Relaxed structures from a DFT study of W(NtBu)2(NMe2)2 adsorbed on Si(111), with one H on each top Si atom

They can include metastable forms and reference structures, such as a clean host or a free molecule. Learned potentials proposed many of the starting structures, and made any amorphous part.

A slab (C12H54N4Si72W), relaxed in r2SCAN+rVV10 with the first 36 atoms held:
143
Lattice="13.3149 0 0 -6.6574 11.531 0 0 0 34" pbc="T T F"
H 4.438 0 5
H 11.096 0 5
H 1.11 1.922 5
H 7.767 1.922 5
H -2.219 3.844 5
H 4.438 3.844 5
H 1.11 5.766 5
H 7.767 5.766 5
H -2.219 7.687 5
H 4.438 7.687 5
H -5.548 9.609 5
H 1.11 9.609 5
Si 4.438 0 6.496
Si 11.096 0 6.496
Si 1.11 1.922 6.496
Si 7.767 1.922 6.496
Si -2.219 3.844 6.496
Si 4.438 3.844 6.496
Si 1.11 5.766 6.496
Si 7.767 5.766 6.496
Si -2.219 7.687 6.496
Si 4.438 7.687 6.496
Si -5.548 9.609 6.496
Si 1.11 9.609 6.496
Si 0 0 7.28
Si 6.657 0 7.28
Si 3.329 1.922 7.28
Si 9.986 1.922 7.28
Si 0 3.844 7.28
Si 6.657 3.844 7.28
Si -3.329 5.766 7.28
Si 3.329 5.766 7.28
Si 0 7.687 7.28
Si 6.657 7.687 7.28
Si -3.329 9.609 7.28
Si 3.329 9.609 7.28
Si 6.659 -0.001 9.626
Si 3.329 1.923 9.626
Si 9.985 1.924 9.631
Si -0.001 3.845 9.627
Si 6.66 3.845 9.633
Si 3.332 5.765 9.631
Si 9.985 5.763 9.633
Si 0 7.686 9.629
Si 6.658 7.684 9.631
Si -3.328 9.607 9.629
Si 3.327 9.608 9.627
Si -6.655 11.528 9.624
Si 2.222 0.001 10.409
Si 8.878 -0.001 10.414
Si -1.107 1.918 10.404
Si 5.549 1.921 10.408
Si 2.218 3.844 10.411
Si 8.877 3.844 10.432
Si -1.11 5.766 10.419
Si 5.55 5.765 10.428
Si -4.438 7.685 10.422
Si 2.219 7.686 10.415
Si -1.108 9.61 10.411
Si 5.547 9.608 10.406
Si -1.103 1.913 12.749
Si 2.223 0.001 12.758
Si 5.547 1.917 12.756
Si 2.217 3.842 12.76
Si 8.879 3.843 12.793
Si -1.108 5.765 12.772
Si 5.55 5.765 12.786
Si -4.438 7.688 12.776
Si 2.221 7.687 12.767
Si -1.106 9.611 12.76
Si 5.545 9.61 12.753
Si 2.221 11.529 12.764
Si 11.098 -0.001 13.522
Si 1.111 1.919 13.521
Si 7.761 1.913 13.53
Si -2.203 3.83 13.522
Si 4.435 3.833 13.519
Si 1.113 5.765 13.53
Si -2.213 7.694 13.529
Si 4.438 7.695 13.531
Si -5.553 9.616 13.512
Si 1.111 9.609 13.527
Si -2.218 11.529 13.526
Si 7.77 5.77 13.556
H 4.44 0.001 15.022
H 11.106 0.001 15.019
H 1.106 1.918 15.018
H 7.738 1.883 15.025
H -2.152 3.791 15.013
H 4.417 3.796 15.011
H 1.115 5.761 15.027
H -2.196 7.72 15.023
H 4.432 7.732 15.024
H 1.107 9.61 15.023
H 7.743 9.641 15.002
H 7.768 5.792 15.054
H 8.896 3.767 16.162
H -2.944 5.744 16.241
H 5.399 5.653 16.375
H -4.094 8.712 16.67
H 3.694 5.635 16.866
H 6.664 8.475 16.895
H 5.58 3.216 17.138
C 9.042 3.659 17.247
C 4.715 5.827 17.209
H -4.215 10.39 17.232
C -2.841 5.579 17.324
H 9.896 2.983 17.395
H -1.956 4.945 17.473
H 4.797 6.874 17.502
H 6.573 10.158 17.455
C -4.106 9.351 17.555
H 3.895 3.231 17.689
H 8.152 3.191 17.666
H -2.665 6.542 17.8
C 6.713 9.122 17.774
N 9.285 4.948 17.862
C 4.926 3.446 17.982
H -3.149 9.245 18.069
C 5.08 4.919 18.386
H 5.897 8.849 18.446
C 8.058 8.945 18.485
H 5.196 2.796 18.816
N 6.447 5.138 18.763
N 8.246 7.57 18.85
W 8.036 5.833 19.094
H 3.127 5.057 19.33
H -5.356 10.859 19.509
C 4.176 5.229 19.584
C -5.225 9.802 19.756
H 4.299 6.271 19.885
H -4.271 9.681 20.271
H 4.438 4.593 20.432
H 7.29 9.5 20.434
N 8.454 5.461 20.977
H 7.277 3.727 21.076
H -3.672 7.165 21.259
C 7.958 4.304 21.699
C 9.318 6.281 21.804
H 8.782 3.648 22.011
H -3.107 5.721 22.122
H 7.422 4.616 22.607
H 8.79 6.606 22.712

A slab (C12H54N4Si72W), relaxed in r2SCAN+rVV10 with the first 36 atoms held:
143
Lattice="13.3149 0 0 -6.6574 11.531 0 0 0 34" pbc="T T F"
H 4.438 0 5
H 11.096 0 5
H 1.11 1.922 5
H 7.767 1.922 5
H -2.219 3.844 5
H 4.438 3.844 5
H 1.11 5.766 5
H 7.767 5.766 5
H -2.219 7.687 5
H 4.438 7.687 5
H -5.548 9.609 5
H 1.11 9.609 5
Si 4.438 0 6.496
Si 11.096 0 6.496
Si 1.11 1.922 6.496
Si 7.767 1.922 6.496
Si -2.219 3.844 6.496
Si 4.438 3.844 6.496
Si 1.11 5.766 6.496
Si 7.767 5.766 6.496
Si -2.219 7.687 6.496
Si 4.438 7.687 6.496
Si -5.548 9.609 6.496
Si 1.11 9.609 6.496
Si 0 0 7.28
Si 6.657 0 7.28
Si 3.329 1.922 7.28
Si 9.986 1.922 7.28
Si 0 3.844 7.28
Si 6.657 3.844 7.28
Si -3.329 5.766 7.28
Si 3.329 5.766 7.28
Si 0 7.687 7.28
Si 6.657 7.687 7.28
Si -3.329 9.609 7.28
Si 3.329 9.609 7.28
Si -0.001 0 9.629
Si 6.656 0.003 9.632
Si 3.331 1.921 9.631
Si 9.986 1.923 9.631
Si -0.004 3.841 9.627
Si 6.657 3.841 9.633
Si 3.331 5.763 9.627
Si 9.984 5.762 9.63
Si 0.001 7.688 9.626
Si 6.658 7.685 9.627
Si -3.329 9.61 9.627
Si 3.329 9.609 9.628
Si 2.218 0 10.414
Si 8.876 0 10.414
Si 5.548 1.922 10.434
Si 12.204 1.92 10.423
Si 2.216 3.842 10.407
Si 8.874 3.841 10.428
Si -1.109 5.768 10.407
Si 5.55 5.765 10.417
Si -4.437 7.688 10.41
Si 2.221 7.684 10.408
Si -1.11 9.609 10.412
Si 5.549 9.607 10.409
Si 5.547 1.922 12.795
Si 12.203 1.919 12.778
Si 2.212 3.844 12.754
Si 8.874 3.84 12.785
Si -1.109 5.77 12.755
Si 5.55 5.767 12.77
Si -4.436 7.69 12.759
Si 2.222 7.682 12.756
Si -1.109 9.606 12.762
Si 5.549 9.605 12.758
Si -4.441 11.529 12.764
Si 2.22 11.529 12.764
Si 1.112 1.922 13.529
Si -2.213 3.853 13.523
Si 4.425 3.854 13.526
Si 1.108 5.765 13.521
Si 7.771 5.774 13.53
Si -2.219 7.687 13.526
Si 4.437 7.689 13.526
Si 1.113 9.602 13.511
Si 7.765 9.608 13.525
Si -2.224 11.521 13.531
Si 4.438 11.52 13.527
Si 7.771 1.912 13.553
H 1.124 1.927 15.026
H 7.79 1.879 15.05
H -2.192 3.888 15.015
H 4.376 3.891 15.018
H 1.107 5.765 15.018
H 7.784 5.812 15.025
H -2.218 7.683 15.022
H 4.433 7.694 15.023
H 1.121 9.584 15.002
H 7.764 9.606 15.021
H -2.242 11.489 15.026
H 4.442 11.485 15.02
H 6.749 3.854 16.095
H 5.295 1.901 16.2
H 10.261 2.027 16.376
H -0.293 10.389 16.746
H 11.968 1.963 16.859
H 2.273 10.66 16.863
C 10.942 1.794 17.198
C 6.65 3.965 17.185
H 10.19 4.44 17.24
C 5.211 2.053 17.287
H -0.13 8.728 17.346
H 10.824 0.739 17.448
H 5.813 4.655 17.364
H 4.328 2.685 17.459
H 2.397 8.99 17.453
H 7.563 4.417 17.569
C -0.237 9.774 17.646
H 5.044 1.085 17.756
N 6.41 2.679 17.808
H -1.444 4.327 17.79
C 2.263 10.032 17.756
C 10.831 4.145 18.073
H -1.173 9.885 18.197
C 10.612 2.665 18.413
H 3.103 10.323 18.389
C 0.947 10.216 18.517
N 9.234 2.486 18.772
N 7.418 0.068 18.851
H -2.728 4.772 18.933
W 7.632 1.806 19.076
H -0.764 2.403 19.357
C 11.495 2.265 19.6
H 1.103 8.332 19.587
C 0.974 9.393 19.811
H 11.327 1.217 19.855
H 0.041 9.522 20.361
H 1.798 9.721 20.447
H 11.255 2.874 20.473
N 7.179 2.206 20.945
H 8.416 3.895 21.078
H 5.92 0.547 21.192
C 6.265 1.417 21.749
C 7.7 3.341 21.683
H 5.389 2.008 22.048
H 6.893 4.026 21.978
H 8.202 3.009 22.602
H 6.758 1.069 22.668

A slab (C12H54N4Si72W), relaxed in r2SCAN+rVV10 with the first 36 atoms held:
143
Lattice="13.3149 0 0 -6.6574 11.531 0 0 0 34" pbc="T T F"
H 4.438 0 5
H 11.096 0 5
H 1.11 1.922 5
H 7.767 1.922 5
H -2.219 3.844 5
H 4.438 3.844 5
H 1.11 5.766 5
H 7.767 5.766 5
H -2.219 7.687 5
H 4.438 7.687 5
H -5.548 9.609 5
H 1.11 9.609 5
Si 4.438 0 6.496
Si 11.096 0 6.496
Si 1.11 1.922 6.496
Si 7.767 1.922 6.496
Si -2.219 3.844 6.496
Si 4.438 3.844 6.496
Si 1.11 5.766 6.496
Si 7.767 5.766 6.496
Si -2.219 7.687 6.496
Si 4.438 7.687 6.496
Si -5.548 9.609 6.496
Si 1.11 9.609 6.496
Si 0 0 7.28
Si 6.657 0 7.28
Si 3.329 1.922 7.28
Si 9.986 1.922 7.28
Si 0 3.844 7.28
Si 6.657 3.844 7.28
Si -3.329 5.766 7.28
Si 3.329 5.766 7.28
Si 0 7.687 7.28
Si 6.657 7.687 7.28
Si -3.329 9.609 7.28
Si 3.329 9.609 7.28
Si 6.657 -0.001 9.628
Si 3.329 1.921 9.628
Si 9.986 1.921 9.627
Si 0.002 3.842 9.625
Si 6.658 3.845 9.627
Si -3.331 5.768 9.63
Si 3.332 5.768 9.627
Si -0.003 7.689 9.627
Si 6.657 7.69 9.633
Si -3.329 9.608 9.631
Si 3.332 9.61 9.631
Si 6.657 11.528 9.632
Si 8.876 0 10.413
Si -1.109 1.922 10.411
Si 5.549 1.924 10.411
Si 2.222 3.847 10.407
Si 8.878 3.842 10.411
Si -1.108 5.763 10.405
Si 5.55 5.766 10.418
Si -4.441 7.689 10.425
Si 2.216 7.688 10.408
Si -1.11 9.611 10.421
Si 5.548 9.609 10.434
Si -4.438 11.53 10.416
Si 2.221 0 12.767
Si 8.875 0.001 12.764
Si -1.109 1.925 12.76
Si 5.549 1.924 12.759
Si 2.223 3.848 12.755
Si 8.88 3.84 12.76
Si -1.108 5.76 12.752
Si 5.55 5.764 12.771
Si -4.439 7.689 12.781
Si 2.213 7.686 12.755
Si -1.11 9.612 12.775
Si 5.548 9.608 12.795
Si 4.44 0.009 13.529
Si 11.091 0.011 13.53
Si 1.113 1.929 13.509
Si 7.766 1.923 13.525
Si -2.217 3.844 13.525
Si 4.438 3.842 13.527
Si 1.108 5.765 13.52
Si 7.772 5.758 13.53
Si -2.211 7.678 13.516
Si 4.426 7.678 13.527
Si 1.112 9.609 13.528
Si -5.543 9.616 13.554
H 4.447 0.038 15.023
H 11.073 0.045 15.025
H 7.765 1.924 15.022
H 1.12 1.951 14.999
H -2.215 3.849 15.022
H 4.433 3.837 15.023
H 7.785 5.727 15.025
H 1.106 5.765 15.017
H -2.188 7.643 15.006
H 4.379 7.645 15.02
H 1.123 9.604 15.025
H -5.523 9.638 15.052
H 6.704 7.627 16.169
H 5.352 9.657 16.181
H -3.03 9.516 16.38
H 2.341 0.796 16.78
H -0.222 1.184 16.765
H -1.32 9.406 16.841
H -3.309 7.063 17.072
C -2.326 9.632 17.206
H 2.547 2.467 17.344
C 6.573 7.563 17.26
C 5.247 9.556 17.272
H 0.034 2.836 17.356
H 5.69 6.934 17.443
H 4.328 8.983 17.457
H -2.355 10.673 17.532
H -1.616 6.989 17.592
C 2.389 1.434 17.665
C -0.102 1.795 17.661
H 7.447 7.067 17.68
H 5.132 10.55 17.699
N 6.402 8.883 17.832
C -2.631 7.24 17.91
H 3.244 1.12 18.267
H 12.298 1.721 18.252
C -2.716 8.705 18.359
C 1.1 1.305 18.481
H -2.916 6.576 18.729
N -4.07 8.97 18.755
N -5.788 11.462 18.825
W 7.678 9.72 19.072
H -0.751 8.728 19.284
H 1.38 3.182 19.538
C -1.788 8.938 19.556
C 1.216 2.127 19.77
H -1.86 9.974 19.89
H 2.051 1.766 20.372
H 0.302 2.039 20.359
H -2.068 8.288 20.387
N 7.238 9.36 20.952
H 8.442 7.65 21.111
H 6.013 11.048 21.174
C 7.743 8.231 21.71
C 6.348 10.184 21.747
H 6.925 7.57 22.028
H 5.464 9.616 22.067
H 8.261 8.574 22.617
H 6.856 10.543 22.653

A slab (C12H54N4Si72W), relaxed in r2SCAN+rVV10 with the first 36 atoms held:
143
Lattice="13.3149 0 0 -6.6574 11.531 0 0 0 34" pbc="T T F"
H 4.438 0 5
H 11.096 0 5
H 1.11 1.922 5
H 7.767 1.922 5
H -2.219 3.844 5
H 4.438 3.844 5
H 1.11 5.766 5
H 7.767 5.766 5
H -2.219 7.687 5
H 4.438 7.687 5
H -5.548 9.609 5
H 1.11 9.609 5
Si 4.438 0 6.496
Si 11.096 0 6.496
Si 1.11 1.922 6.496
Si 7.767 1.922 6.496
Si -2.219 3.844 6.496
Si 4.438 3.844 6.496
Si 1.11 5.766 6.496
Si 7.767 5.766 6.496
Si -2.219 7.687 6.496
Si 4.438 7.687 6.496
Si -5.548 9.609 6.496
Si 1.11 9.609 6.496
Si 0 0 7.28
Si 6.657 0 7.28
Si 3.329 1.922 7.28
Si 9.986 1.922 7.28
Si 0 3.844 7.28
Si 6.657 3.844 7.28
Si -3.329 5.766 7.28
Si 3.329 5.766 7.28
Si 0 7.687 7.28
Si 6.657 7.687 7.28
Si -3.329 9.609 7.28
Si 3.329 9.609 7.28
Si 0.001 0.002 9.631
Si 3.33 1.92 9.629
Si 9.986 1.923 9.63
Si -0.002 3.842 9.632
Si 6.659 3.842 9.63
Si -3.327 5.766 9.631
Si 3.329 5.766 9.627
Si -0.001 7.686 9.63
Si 6.659 7.685 9.625
Si -3.331 9.611 9.631
Si 3.33 9.611 9.626
Si -0.004 11.53 9.626
Si 2.219 0.002 10.424
Si 8.872 0 10.407
Si 5.549 1.921 10.417
Si 12.203 1.92 10.426
Si 2.22 3.842 10.409
Si 8.877 3.844 10.419
Si -1.109 5.765 10.423
Si 5.549 5.766 10.412
Si -4.439 7.687 10.414
Si 2.221 7.69 10.409
Si -1.111 9.608 10.417
Si 5.551 9.607 10.409
Si 2.218 0.005 12.78
Si 5.55 1.92 12.769
Si 12.2 1.917 12.783
Si 2.222 3.843 12.756
Si 8.879 3.845 12.772
Si -1.106 5.766 12.778
Si 5.549 5.766 12.762
Si 2.223 7.691 12.757
Si 8.874 7.688 12.765
Si -1.113 9.608 12.768
Si 5.551 9.602 12.757
Si 2.21 11.528 12.755
Si 4.44 0 13.536
Si 1.109 1.932 13.535
Si 7.77 1.921 13.53
Si -2.218 3.846 13.54
Si 4.441 3.845 13.52
Si 1.123 5.768 13.516
Si 7.766 5.767 13.53
Si -2.225 7.688 13.53
Si 4.439 7.686 13.525
Si -5.549 9.61 13.532
Si 1.108 9.607 13.526
Si 4.426 11.512 13.511
H 7.774 1.913 15.027
H 1.111 1.966 15.03
H -2.22 3.855 15.036
H 4.45 3.855 15.012
H 1.162 5.771 15.006
H 7.764 5.77 15.027
H -2.246 7.699 15.024
H 4.436 7.688 15.021
H 1.115 9.608 15.022
H 7.758 9.602 15.029
H -2.211 11.528 15.032
H 4.392 11.459 15.001
H 13.014 0.44 16.267
H 10.913 1.764 16.414
H -0.734 5.699 16.398
H 2.982 2.094 16.524
H 2.421 4.567 16.734
H -0.772 7.356 17.028
H 4.608 2.38 17.171
H -3.02 5.23 17.284
C -0.514 6.322 17.268
C 13.058 0.435 17.365
C 3.571 2.163 17.441
H 4.054 4.88 17.355
C 10.996 1.666 17.506
H 0.557 6.263 17.468
C 3.034 4.608 17.637
H 0.791 0.422 17.664
H 5.925 11.036 17.706
H 10.454 0.755 17.796
H 3.538 1.194 17.945
N 12.386 1.596 17.915
H -3.128 6.881 17.922
H 10.503 2.523 17.962
C -2.808 5.861 18.15
H 2.632 5.386 18.29
C 3.006 3.257 18.356
C -1.309 5.824 18.476
N 1.657 2.907 18.7
N -0.941 4.471 18.777
W -0.076 2.954 19.048
H 9.923 5.493 18.996
H 4.871 3.599 19.417
H -1.304 7.737 19.506
C 3.835 3.336 19.643
C -1.015 6.701 19.698
H 0.051 6.671 19.932
H 3.826 2.375 20.16
H 3.419 4.091 20.313
H -1.568 6.339 20.566
N -0.275 2.537 20.956
H 1.499 1.427 21.087
H -2.05 3.625 21.205
C 0.655 1.718 21.71
C -1.387 2.978 21.777
H 0.168 0.807 22.084
H 11.346 2.124 22.148
H 1.038 2.268 22.581
H -1.025 3.536 22.652
